Relaxed structures from a DFT study of S on C's site at the double Shockley stacking fault (6,2) on (0001) in SiC (P63mc); 4H polytype

They can include metastable forms, forms that only their symmetry keeps from distorting, and reference structures, such as a clean host or a free molecule. Many lattices were held, and may come from another functional. Learned potentials proposed many of the starting structures, and made any amorphous part.

A periodic cell with the fault and a point defect at one site (143 C, 1 S and 144 Si atoms), relaxed in r2SCAN:
288
Lattice="9.2277 -5.3276 0 0 10.6552 0 -1.538 0.8879 30.1994" pbc="T T T"
Si 7.69 -2.666 0.009
Si 3.076 -0.002 0.009
Si 6.151 -0.002 0.009
Si 1.538 2.662 0.009
Si 4.614 2.662 0.009
Si 7.69 2.662 0.009
Si 0 5.325 0.009
Si 3.076 5.325 0.009
Si 6.152 5.326 0.009
Si 1.538 7.989 0.009
Si 4.614 7.989 0.009
Si 0 10.653 0.009
C 4.616 -2.666 1.894
C 7.692 -2.666 1.894
C 0.002 -0.002 1.894
C 3.078 -0.002 1.894
C 6.153 -0.002 1.894
C 1.54 2.662 1.894
C 4.615 2.662 1.894
C 7.691 2.662 1.894
C 0.002 5.326 1.894
C 3.078 5.325 1.894
C 6.154 5.326 1.894
C 1.54 7.989 1.894
Si 7.692 -4.442 2.524
Si 3.078 -1.778 2.524
Si 6.154 -1.778 2.524
Si 1.54 0.886 2.524
Si 4.616 0.886 2.524
Si 7.692 0.886 2.524
Si 0.002 3.55 2.524
Si 3.078 3.55 2.524
Si 6.154 3.55 2.524
Si 1.54 6.214 2.524
Si 4.616 6.214 2.524
Si 0.002 8.877 2.524
C 7.693 -4.441 4.415
C 3.079 -1.777 4.415
C 6.155 -1.777 4.416
C 1.541 0.886 4.416
C 4.617 0.886 4.415
C 7.693 0.886 4.415
C 0.003 3.55 4.415
C 3.079 3.55 4.415
C 6.155 3.55 4.415
C 1.541 6.214 4.415
C 4.617 6.214 4.415
C 0.003 8.878 4.415
Si 4.617 -2.665 5.038
Si 7.693 -2.665 5.038
Si 0.003 -0.002 5.038
Si 3.08 -0.002 5.038
Si 6.155 -0.001 5.038
Si 1.541 2.662 5.038
Si 4.617 2.662 5.038
Si 7.693 2.662 5.038
Si 0.003 5.327 5.038
Si 3.079 5.327 5.038
Si 6.155 5.326 5.038
Si 1.542 7.99 5.038
C 4.618 -2.665 6.923
C 7.694 -2.664 6.923
C 0.004 -0.001 6.923
C 3.081 -0.001 6.923
C 6.156 0 6.923
C 1.542 2.664 6.923
C 4.618 2.663 6.923
C 7.693 2.663 6.923
C 0.004 5.328 6.923
C 3.08 5.328 6.923
C 6.155 5.327 6.923
C 1.542 7.991 6.923
Si 6.156 -3.552 7.553
Si 1.543 -0.889 7.553
Si 4.619 -0.889 7.553
Si 7.694 -0.887 7.553
Si 0.004 1.776 7.553
Si 3.081 1.775 7.553
Si 6.156 1.776 7.555
Si 1.542 4.44 7.553
Si 4.617 4.439 7.553
Si 7.694 4.439 7.553
Si 0.004 7.105 7.553
Si 3.08 7.103 7.555
C 6.157 -3.552 9.445
C 1.545 -0.888 9.444
C 4.622 -0.888 9.444
C 7.696 -0.886 9.444
C 0.005 1.777 9.445
C 3.083 1.776 9.444
C 6.157 1.777 9.447
C 1.543 4.442 9.444
C 4.617 4.439 9.444
C 7.694 4.44 9.445
C 0.006 7.108 9.444
C 3.081 7.104 9.447
Si 4.62 -2.664 10.071
Si 7.694 -2.661 10.064
Si 0.006 -0.002 10.064
Si 3.085 -0.002 10.064
Si 6.159 0.001 10.072
Si 1.546 2.666 10.064
Si 4.62 2.665 10.072
Si 7.695 2.665 10.071
Si 0.005 5.333 10.064
Si 3.082 5.328 10.071
Si 6.153 5.326 10.064
Si 1.544 7.993 10.072
C 3.092 -0.004 11.949
C 0.006 5.34 11.949
C 6.148 5.323 11.95
C 4.621 -2.663 11.958
C 7.694 -2.66 11.953
C 0.007 -0.001 11.952
C 6.16 0.002 11.959
C 1.547 2.667 11.951
C 4.62 2.665 11.959
C 7.696 2.666 11.958
C 3.082 5.329 11.959
C 1.545 7.994 11.959
Si 1.56 0.882 12.549
Si 0.008 3.57 12.549
Si 3.085 -1.777 12.585
Si 6.153 -1.773 12.584
Si 4.623 0.889 12.586
Si 7.695 0.894 12.585
Si 3.084 3.554 12.583
Si 6.158 3.55 12.585
Si 1.545 6.22 12.586
Si 4.617 6.219 12.585
Si 7.681 6.208 12.551
Si 0.005 8.876 12.584
C 1.565 0.878 14.45
C 7.676 6.205 14.45
C 3.082 -1.775 14.475
C 6.154 -1.773 14.476
C 4.621 0.889 14.474
C 7.695 0.889 14.475
C 0.007 3.576 14.45
C 3.085 3.555 14.476
C 6.158 3.552 14.475
C 1.544 6.217 14.474
C 4.619 6.218 14.475
C 0.005 8.877 14.476
Si 0.004 1.776 14.81
Si 6.147 -3.544 15.095
Si 4.614 -0.881 15.104
Si 7.681 -0.881 15.098
Si 3.097 1.784 15.094
Si 6.155 1.775 15.1
Si 4.624 4.444 15.108
Si 7.695 4.428 15.095
Si 1.557 4.451 15.094
Si 0.007 7.097 15.104
Si 3.078 7.103 15.1
Si 1.542 9.753 15.098
C 4.611 -0.884 16.995
C 7.679 -0.859 16.992
S 0.005 1.777 16.998
C 3.113 1.772 16.991
C 6.155 1.775 16.991
C 4.623 4.443 16.994
C 7.672 4.412 16.993
C 1.555 4.471 16.991
C 0.003 7.096 16.995
C 3.079 7.103 16.99
C 6.121 7.099 16.993
C 1.56 9.74 16.992
Si 3.081 -0.006 17.634
Si 6.132 0.02 17.63
Si 7.685 2.63 17.635
Si 4.648 2.677 17.63
Si -0.001 5.332 17.634
Si 3.106 5.348 17.63
Si 6.144 5.321 17.634
Si 1.547 7.961 17.63
Si 4.583 8.001 17.635
Si 7.447 -2.522 17.725
Si 1.788 2.806 17.729
Si 0.002 10.371 17.725
C 7.674 -2.659 19.547
C 3.076 -0.002 19.515
C 6.146 0.001 19.518
C 1.551 2.67 19.546
C 4.618 2.663 19.518
C 7.688 2.656 19.518
C -0.001 5.326 19.515
C 3.079 5.329 19.518
C 6.15 5.325 19.516
C 1.537 7.983 19.518
C 4.607 7.991 19.518
C -0.002 10.637 19.547
Si 7.685 0.885 20.146
Si 6.155 3.546 20.146
Si 4.612 6.219 20.146
Si 3.072 8.874 20.146
Si 6.122 -1.765 20.169
Si 1.548 0.881 20.15
Si 4.612 0.889 20.151
Si 0 3.562 20.15
Si 3.097 3.562 20.168
Si 1.539 6.211 20.151
Si 7.675 6.206 20.156
Si -0.004 8.846 20.169
C 6.142 -1.776 22.043
C 1.534 0.884 22.031
C 4.608 0.886 22.033
C 7.685 0.882 22.032
C -0.005 3.549 22.031
C 6.148 3.549 22.032
C 3.077 3.552 22.042
C 1.534 6.211 22.033
C 4.61 6.213 22.032
C 7.685 6.212 22.033
C -0.004 8.87 22.043
C 3.069 8.877 22.032
Si 4.604 -0.888 22.667
Si 7.684 -0.89 22.666
Si -0.005 1.772 22.66
Si 3.074 1.773 22.664
Si 6.147 1.772 22.662
Si 1.535 4.438 22.664
Si 4.614 4.439 22.669
Si 7.684 4.435 22.664
Si -0.004 7.094 22.667
Si 3.071 7.1 22.662
Si 6.146 7.1 22.664
Si 1.534 9.762 22.666
C 4.608 -0.891 24.557
C 7.685 -0.892 24.556
C -0.004 1.772 24.552
C 3.071 1.773 24.555
C 6.147 1.772 24.554
C 1.533 4.435 24.555
C 4.611 4.437 24.558
C 7.685 4.436 24.555
C -0.005 7.098 24.557
C 3.071 7.1 24.554
C 6.147 7.1 24.555
C 1.533 9.764 24.556
Si 6.147 -1.779 25.179
Si 1.534 0.885 25.178
Si 4.61 0.885 25.179
Si 7.685 0.884 25.18
Si -0.004 3.548 25.178
Si 3.072 3.548 25.179
Si 6.148 3.548 25.18
Si 1.534 6.212 25.179
Si 4.61 6.213 25.18
Si 7.686 6.212 25.178
Si -0.004 8.875 25.179
Si 3.071 8.876 25.18
C 6.149 -1.779 27.064
C 1.535 0.885 27.064
C 4.611 0.886 27.064
C 7.687 0.885 27.065
C -0.002 3.549 27.063
C 3.074 3.549 27.064
C 6.15 3.549 27.064
C 1.536 6.212 27.064
C 4.612 6.213 27.065
C 7.688 6.213 27.063
C -0.002 8.876 27.064
C 3.073 8.876 27.064
Si 7.688 -2.666 27.694
Si 3.074 -0.003 27.694
Si 6.15 -0.003 27.695
Si 1.536 2.661 27.694
Si 4.612 2.661 27.695
Si 7.688 2.661 27.695
Si -0.002 5.325 27.694
Si 3.074 5.325 27.695
Si 6.15 5.325 27.694
Si 1.536 7.989 27.695
Si 4.612 7.989 27.695
Si -0.002 10.653 27.694
C 7.689 -2.666 29.585
C 3.075 -0.002 29.585
C 6.151 -0.002 29.586
C 1.537 2.662 29.585
C 4.613 2.662 29.586
C 7.689 2.661 29.586
C 0 5.325 29.585
C 3.076 5.325 29.586
C 6.152 5.326 29.585
C 1.538 7.989 29.586
C 4.613 7.989 29.586
C 0 10.653 29.585

A periodic cell with the fault and a point defect at one site (143 C, 1 S and 144 Si atoms), relaxed in r2SCAN:
288
Lattice="9.2277 -5.3276 0 0 10.6552 0 -1.538 0.8879 30.1994" pbc="T T T"
Si 4.614 -2.664 0.005
Si 7.689 -2.664 0.005
Si 0 0 0.005
Si 3.076 0 0.005
Si 6.152 0 0.005
Si 1.538 2.664 0.005
Si 4.614 2.664 0.005
Si 7.69 2.664 0.005
Si 0 5.328 0.005
Si 3.076 5.328 0.005
Si 6.152 5.328 0.004
Si 1.538 7.991 0.005
C 4.615 -2.663 1.892
C 7.691 -2.663 1.892
C 0.002 0.001 1.892
C 3.078 0.001 1.892
C 6.153 0.001 1.892
C 1.54 2.665 1.892
C 4.615 2.664 1.892
C 7.691 2.665 1.892
C 0.002 5.328 1.892
C 3.077 5.328 1.892
C 6.153 5.329 1.891
C 1.539 7.992 1.892
Si 7.691 -4.439 2.52
Si 3.078 -1.775 2.52
Si 6.154 -1.775 2.52
Si 1.54 0.889 2.52
Si 4.616 0.889 2.52
Si 7.692 0.889 2.519
Si 0.002 3.553 2.52
Si 3.078 3.553 2.52
Si 6.154 3.553 2.52
Si 1.54 6.216 2.52
Si 4.616 6.216 2.519
Si 0.002 8.88 2.52
C 7.693 -4.438 4.413
C 3.079 -1.774 4.413
C 6.154 -1.774 4.413
C 1.541 0.89 4.413
C 4.617 0.89 4.413
C 7.693 0.89 4.412
C 0.003 3.554 4.413
C 3.079 3.554 4.413
C 6.155 3.554 4.413
C 1.541 6.217 4.413
C 4.617 6.217 4.412
C 0.003 8.881 4.413
Si 4.617 -2.663 5.034
Si 7.692 -2.661 5.034
Si 0.003 0.002 5.034
Si 3.079 0.002 5.033
Si 6.156 0.002 5.034
Si 1.541 2.667 5.033
Si 4.618 2.666 5.034
Si 7.693 2.665 5.034
Si 0.002 5.33 5.034
Si 3.08 5.33 5.034
Si 6.154 5.33 5.034
Si 1.541 7.993 5.034
C 4.618 -2.662 6.92
C 7.692 -2.66 6.921
C 0.003 0.003 6.922
C 3.081 0.003 6.921
C 6.157 0.004 6.921
C 1.541 2.669 6.921
C 4.619 2.668 6.92
C 7.693 2.666 6.92
C 0.002 5.332 6.92
C 3.081 5.332 6.921
C 6.154 5.331 6.92
C 1.542 7.993 6.921
Si 1.542 -0.887 7.546
Si 4.622 -0.887 7.546
Si 0.002 1.781 7.546
Si 3.082 1.781 7.545
Si 1.542 4.449 7.546
Si 7.689 4.441 7.546
Si 6.156 -3.549 7.552
Si 7.694 -0.884 7.553
Si 6.156 1.779 7.553
Si 4.618 4.443 7.553
Si 0.003 7.107 7.552
Si 3.081 7.107 7.553
C 6.158 -3.549 9.446
C 1.544 -0.887 9.441
C 4.629 -0.889 9.437
C 7.697 -0.884 9.447
C 0.003 1.782 9.441
C 3.084 1.782 9.44
C 6.157 1.779 9.447
C 4.619 4.444 9.447
C 7.685 4.438 9.437
C 1.543 4.455 9.437
C 0.004 7.109 9.446
C 3.082 7.109 9.447
Si 3.096 -0.003 10.037
Si 1.544 2.685 10.037
Si -0.01 10.651 10.037
Si 4.622 -2.662 10.073
Si 7.691 -2.658 10.072
Si 6.161 0.004 10.072
Si 4.622 2.669 10.071
Si 7.695 2.665 10.073
Si 0.004 5.335 10.073
Si 3.083 5.335 10.072
Si 6.154 5.333 10.073
Si 1.543 7.991 10.071
C 3.102 -0.006 11.936
C 1.545 2.691 11.936
C -0.014 10.648 11.935
C 4.62 -2.66 11.961
C 7.691 -2.658 11.962
C 6.158 0.004 11.959
C 4.623 2.67 11.961
C 7.696 2.667 11.961
C 0.005 5.332 11.961
C 3.082 5.333 11.959
C 6.157 5.333 11.961
C 1.543 7.991 11.961
Si 1.543 0.892 12.303
Si 7.684 -4.429 12.585
Si 6.151 -1.766 12.594
Si 4.635 0.899 12.584
Si 7.693 0.891 12.59
Si -0.008 3.563 12.587
Si 3.096 3.566 12.584
Si 6.163 3.56 12.596
Si 1.545 6.212 12.594
Si 4.617 6.219 12.589
Si 0.006 8.87 12.585
Si 3.08 8.869 12.586
C 6.149 -1.768 14.481
S 1.543 0.892 14.487
C 4.652 0.888 14.478
C 7.693 0.89 14.477
C -0.01 3.584 14.478
C 3.094 3.586 14.478
C 6.162 3.559 14.48
C 1.542 6.211 14.481
C 4.617 6.219 14.476
C 7.66 6.215 14.479
C -0.017 8.855 14.479
C 3.099 8.856 14.477
Si 4.62 -0.89 15.124
Si 7.671 -0.865 15.12
Si 6.187 1.792 15.12
Si 1.538 4.447 15.124
Si 7.683 4.437 15.124
Si 4.645 4.464 15.12
Si -0.004 7.072 15.125
Si 3.086 7.076 15.12
Si 6.122 7.117 15.125
Si -0.244 1.921 15.216
Si 3.328 1.922 15.219
Si 1.541 9.484 15.216
C 6.146 -3.549 17.004
C 4.615 -0.888 17.002
C 7.685 -0.884 17.004
C -0.014 1.784 17.034
C 3.091 1.784 17.033
C 6.158 1.778 17.004
C 1.538 4.44 17.002
C 4.619 4.444 17.005
C 7.69 4.44 17.002
C -0.001 7.098 17.004
C 3.077 7.098 17.004
C 1.538 9.752 17.034
Si 3.088 -0.004 17.64
Si 6.15 0.004 17.641
Si 1.54 2.676 17.64
Si 7.695 2.661 17.636
Si -0.004 5.327 17.636
Si 3.078 5.325 17.64
Si 6.152 5.334 17.636
Si 4.611 7.989 17.635
Si -0.013 10.648 17.646
Si 7.661 -2.65 17.659
Si 4.636 2.677 17.658
Si 1.535 7.96 17.658
C 7.681 -2.662 19.53
C 3.073 -0.002 19.519
C 6.147 -0.001 19.52
C 1.534 2.663 19.518
C 4.616 2.665 19.53
C 7.687 2.663 19.519
C -0.004 5.324 19.519
C 3.072 5.325 19.52
C 6.149 5.327 19.519
C 1.534 7.984 19.53
C 4.608 7.991 19.519
C -0.004 10.654 19.52
Si 6.143 -1.773 20.149
Si 1.533 0.886 20.143
Si 4.613 0.886 20.147
Si 7.684 0.886 20.144
Si -0.006 3.551 20.15
Si 3.073 3.553 20.146
Si 1.535 6.207 20.149
Si 4.608 6.213 20.144
Si 7.685 6.214 20.147
Si -0.005 8.877 20.147
Si 3.072 8.876 20.15
Si 6.152 3.553 20.152
C 6.144 -1.777 22.033
C 1.532 0.886 22.029
C 4.607 0.886 22.032
C 7.684 0.886 22.03
C -0.006 3.549 22.032
C 3.069 3.549 22.032
C 6.147 3.551 22.034
C 1.531 6.212 22.033
C 4.608 6.214 22.03
C 7.684 6.214 22.032
C -0.006 8.877 22.032
C 3.07 8.878 22.033
Si 4.607 -0.89 22.662
Si 7.684 -0.89 22.659
Si -0.006 1.774 22.659
Si 3.07 1.774 22.661
Si 6.146 1.774 22.659
Si 1.532 4.437 22.661
Si 4.608 4.438 22.659
Si 7.684 4.438 22.662
Si -0.006 7.101 22.661
Si 3.07 7.101 22.659
Si 6.145 7.102 22.661
Si 1.532 9.766 22.659
C 4.608 -0.889 24.554
C 7.684 -0.89 24.552
C -0.005 1.774 24.552
C 3.07 1.774 24.553
C 6.146 1.774 24.552
C 1.532 4.438 24.554
C 4.608 4.438 24.552
C 7.685 4.438 24.554
C -0.005 7.102 24.553
C 3.07 7.102 24.552
C 6.146 7.102 24.553
C 1.532 9.766 24.552
Si 6.147 -1.777 25.174
Si 1.533 0.886 25.174
Si 4.609 0.886 25.175
Si 7.685 0.886 25.174
Si -0.005 3.55 25.174
Si 3.071 3.55 25.174
Si 6.147 3.55 25.174
Si 1.533 6.214 25.174
Si 4.609 6.214 25.174
Si 7.685 6.214 25.174
Si -0.005 8.878 25.175
Si 3.071 8.878 25.174
C 6.149 -1.776 27.061
C 1.535 0.887 27.061
C 4.611 0.888 27.062
C 7.687 0.887 27.061
C -0.003 3.551 27.061
C 3.073 3.551 27.061
C 6.149 3.551 27.061
C 1.535 6.215 27.061
C 4.611 6.215 27.061
C 7.687 6.215 27.061
C -0.003 8.879 27.062
C 3.073 8.879 27.061
Si 7.687 -2.664 27.69
Si 3.073 -0.001 27.69
Si 6.149 -0.001 27.69
Si 1.535 2.663 27.69
Si 4.611 2.663 27.69
Si 7.687 2.663 27.69
Si -0.003 5.327 27.69
Si 3.073 5.327 27.69
Si 6.149 5.327 27.69
Si 1.536 7.991 27.69
Si 4.611 7.991 27.69
Si -0.003 10.655 27.69
C 4.613 -2.664 29.583
C 7.689 -2.664 29.583
C 0 0 29.583
C 3.075 0 29.583
C 6.151 0 29.583
C 1.537 2.664 29.583
C 4.613 2.664 29.583
C 7.689 2.664 29.583
C -0.001 5.327 29.583
C 3.075 5.327 29.583
C 6.151 5.328 29.583
C 1.538 7.991 29.583

A periodic cell with the fault and a point defect at one site (143 C, 1 S and 144 Si atoms), relaxed in r2SCAN:
288
Lattice="9.2277 -5.3276 0 0 10.6552 0 -1.538 0.8879 30.1994" pbc="T T T"
Si 7.689 -2.666 0.015
Si 3.075 -0.002 0.014
Si 6.151 -0.002 0.014
Si 1.537 2.662 0.014
Si 4.613 2.662 0.014
Si 7.689 2.662 0.014
Si -0.001 5.325 0.015
Si 3.075 5.325 0.014
Si 6.151 5.325 0.014
Si 1.537 7.989 0.014
Si 4.613 7.989 0.014
Si -0.001 10.653 0.014
C 7.691 -2.666 1.897
C 3.077 -0.002 1.897
C 6.153 -0.002 1.897
C 1.539 2.662 1.897
C 4.615 2.662 1.897
C 7.691 2.662 1.897
C 0.001 5.326 1.897
C 3.077 5.326 1.897
C 6.153 5.326 1.897
C 1.539 7.99 1.897
C 4.615 7.99 1.897
C 0.001 10.653 1.897
Si 7.691 -4.442 2.529
Si 3.077 -1.778 2.529
Si 6.153 -1.778 2.529
Si 1.54 0.886 2.529
Si 4.615 0.886 2.529
Si 7.691 0.886 2.529
Si 0.002 3.55 2.529
Si 3.077 3.55 2.529
Si 6.153 3.55 2.529
Si 1.539 6.214 2.529
Si 4.615 6.214 2.529
Si 0.002 8.878 2.529
C 7.693 -4.441 4.418
C 3.079 -1.777 4.418
C 6.155 -1.777 4.418
C 1.541 0.887 4.418
C 4.617 0.886 4.418
C 7.693 0.886 4.418
C 0.003 3.55 4.418
C 3.079 3.55 4.418
C 6.155 3.55 4.418
C 1.541 6.214 4.418
C 4.617 6.214 4.418
C 0.003 8.878 4.418
Si 4.617 -2.665 5.043
Si 7.693 -2.665 5.043
Si 0.003 -0.001 5.043
Si 3.079 -0.001 5.043
Si 6.155 -0.001 5.043
Si 1.541 2.663 5.043
Si 4.617 2.662 5.043
Si 7.693 2.663 5.043
Si 0.003 5.326 5.043
Si 3.079 5.326 5.043
Si 6.155 5.326 5.043
Si 1.541 7.99 5.043
C 4.618 -2.664 6.926
C 7.694 -2.664 6.926
C 0.004 0 6.926
C 3.08 0 6.926
C 6.156 0 6.926
C 1.542 2.664 6.926
C 4.618 2.663 6.926
C 7.694 2.664 6.926
C 0.004 5.328 6.926
C 3.08 5.328 6.926
C 6.156 5.327 6.926
C 1.542 7.991 6.926
Si 6.156 -3.552 7.558
Si 1.542 -0.888 7.558
Si 4.618 -0.888 7.558
Si 7.694 -0.888 7.558
Si 0.004 1.776 7.558
Si 3.08 1.776 7.558
Si 6.156 1.776 7.558
Si 1.542 4.44 7.558
Si 4.618 4.44 7.558
Si 7.694 4.439 7.558
Si 0.004 7.104 7.558
Si 3.08 7.104 7.558
C 6.157 -3.551 9.448
C 1.543 -0.886 9.447
C 4.62 -0.887 9.448
C 7.696 -0.888 9.447
C 0.005 1.777 9.448
C 3.082 1.777 9.448
C 6.158 1.776 9.448
C 1.544 4.441 9.448
C 4.619 4.44 9.447
C 7.695 4.44 9.448
C 0.006 7.105 9.448
C 3.081 7.105 9.448
Si 4.619 -2.663 10.074
Si 7.695 -2.663 10.073
Si 0.005 0.001 10.073
Si 3.082 0 10.072
Si 6.159 0 10.073
Si 1.544 2.664 10.072
Si 4.621 2.664 10.072
Si 7.695 2.665 10.075
Si 0.006 5.329 10.072
Si 3.082 5.33 10.072
Si 6.156 5.328 10.072
Si 1.544 7.994 10.073
C 4.62 -2.662 11.96
C 7.695 -2.663 11.957
C 0.005 0.001 11.957
C 3.084 0.001 11.956
C 6.162 0 11.956
C 1.544 2.665 11.957
C 4.622 2.664 11.957
C 7.696 2.665 11.96
C 0.007 5.331 11.956
C 3.082 5.331 11.957
C 6.155 5.327 11.956
C 1.545 7.997 11.957
Si 3.083 -1.773 12.585
Si 6.158 -1.775 12.586
Si 1.546 0.887 12.578
Si 4.624 0.886 12.578
Si 7.698 0.89 12.586
Si 0.005 3.555 12.578
Si 3.084 3.554 12.578
Si 6.159 3.554 12.585
Si 1.543 6.222 12.578
Si 4.621 6.217 12.586
Si 7.691 6.214 12.578
Si 0.006 8.881 12.586
C 3.083 -1.773 14.474
C 6.159 -1.776 14.473
C 1.545 0.886 14.467
C 4.63 0.883 14.464
C 7.698 0.889 14.474
C 0.004 3.555 14.467
C 3.085 3.555 14.466
C 6.158 3.552 14.474
C 1.544 6.228 14.464
C 4.619 6.217 14.474
C 7.686 6.211 14.464
C 0.005 8.881 14.473
Si 6.155 -3.549 15.097
Si 4.623 -0.89 15.097
Si 7.69 -0.887 15.096
Si -0.01 1.768 15.064
Si 3.098 1.77 15.061
Si 6.16 1.777 15.099
Si 4.621 4.441 15.096
Si 7.696 4.437 15.097
Si 1.546 4.457 15.061
Si 0.005 7.109 15.097
Si 3.083 7.107 15.099
Si 1.541 9.764 15.096
C 6.155 -3.551 16.989
C 4.618 -0.888 16.989
C 7.69 -0.886 16.99
C -0.016 1.764 16.964
C 3.102 1.765 16.964
C 6.157 1.776 16.988
C 4.621 4.442 16.99
C 7.694 4.438 16.989
C 1.543 4.464 16.964
C 0.004 7.104 16.989
C 3.081 7.104 16.988
C 1.542 9.764 16.99
Si 1.54 2.663 17.316
Si 7.683 -2.658 17.605
Si 3.078 -0.015 17.609
Si 6.15 0.006 17.614
Si 4.634 2.67 17.604
Si 7.691 2.662 17.61
Si -0.01 5.334 17.609
Si 3.093 5.338 17.604
Si 6.161 5.33 17.619
Si 1.544 7.984 17.614
Si 4.614 7.99 17.61
Si 0.004 10.643 17.605
C 7.655 -2.669 19.506
C 3.095 -0.028 19.506
C 6.145 0.002 19.508
S 1.54 2.664 19.509
C 4.648 2.659 19.505
C 7.69 2.662 19.504
C 6.158 5.33 19.508
C -0.014 5.357 19.506
C 3.09 5.358 19.504
C 1.538 7.983 19.508
C 4.614 7.99 19.504
C -0.021 10.626 19.506
Si 6.119 -1.767 20.144
Si 4.617 0.881 20.143
Si 7.666 0.907 20.138
Si 6.183 3.563 20.138
Si 1.534 6.219 20.143
Si 4.64 6.235 20.138
Si 7.679 6.209 20.143
Si -0.008 8.845 20.144
Si 3.081 8.849 20.138
Si 1.537 0.603 20.233
Si -0.246 3.692 20.233
Si 3.323 3.693 20.237
C 6.142 -1.776 22.032
C 4.611 0.885 22.028
C 7.68 0.889 22.03
C 6.153 3.551 22.03
C 1.534 6.214 22.028
C 4.614 6.217 22.03
C 7.685 6.213 22.029
C -0.005 8.871 22.032
C 3.072 8.87 22.03
C 1.533 0.869 22.057
C -0.019 3.557 22.058
C 3.086 3.557 22.058
Si 6.147 -3.549 22.663
Si 4.606 -0.894 22.663
Si 7.658 -0.877 22.684
Si -0.017 1.766 22.67
Si 3.083 1.767 22.666
Si 6.147 1.778 22.666
Si 1.534 4.449 22.666
Si 7.69 4.434 22.663
Si 4.633 4.451 22.684
Si -0.009 7.099 22.663
Si 3.076 7.098 22.666
Si 1.532 9.734 22.684
C 4.606 -0.891 24.556
C 7.679 -0.888 24.566
C -0.005 1.772 24.555
C 3.07 1.772 24.553
C 6.145 1.774 24.557
C 1.532 4.436 24.553
C 4.614 4.439 24.565
C 7.686 4.437 24.556
C -0.007 7.097 24.556
C 3.071 7.098 24.557
C 6.148 7.101 24.556
C 1.532 9.757 24.566
Si 6.143 -1.78 25.185
Si 1.533 0.883 25.182
Si 4.609 0.884 25.182
Si 7.683 0.888 25.186
Si -0.007 3.549 25.182
Si 3.072 3.549 25.181
Si 6.15 3.548 25.186
Si 1.533 6.213 25.182
Si 4.611 6.215 25.186
Si 7.684 6.211 25.183
Si -0.007 8.872 25.185
Si 3.073 8.872 25.186
C 6.147 -1.779 27.068
C 1.535 0.885 27.065
C 4.61 0.885 27.066
C 7.686 0.886 27.068
C -0.003 3.549 27.065
C 3.073 3.549 27.064
C 6.15 3.549 27.068
C 1.535 6.212 27.066
C 4.611 6.214 27.068
C 7.687 6.213 27.066
C -0.004 8.876 27.068
C 3.074 8.876 27.068
Si 7.687 -2.666 27.698
Si 3.073 -0.003 27.699
Si 6.149 -0.002 27.699
Si 1.535 2.661 27.698
Si 4.611 2.661 27.698
Si 7.687 2.661 27.702
Si -0.003 5.325 27.699
Si 3.073 5.325 27.698
Si 6.149 5.325 27.7
Si 1.535 7.988 27.699
Si 4.611 7.989 27.702
Si -0.003 10.652 27.698
C 7.689 -2.666 29.588
C 3.075 -0.002 29.588
C 6.151 -0.002 29.589
C 1.537 2.662 29.587
C 4.613 2.662 29.588
C 7.689 2.662 29.59
C -0.001 5.325 29.588
C 3.075 5.325 29.588
C 6.151 5.326 29.589
C 1.537 7.989 29.588
C 4.613 7.989 29.59
C -0.001 10.653 29.588
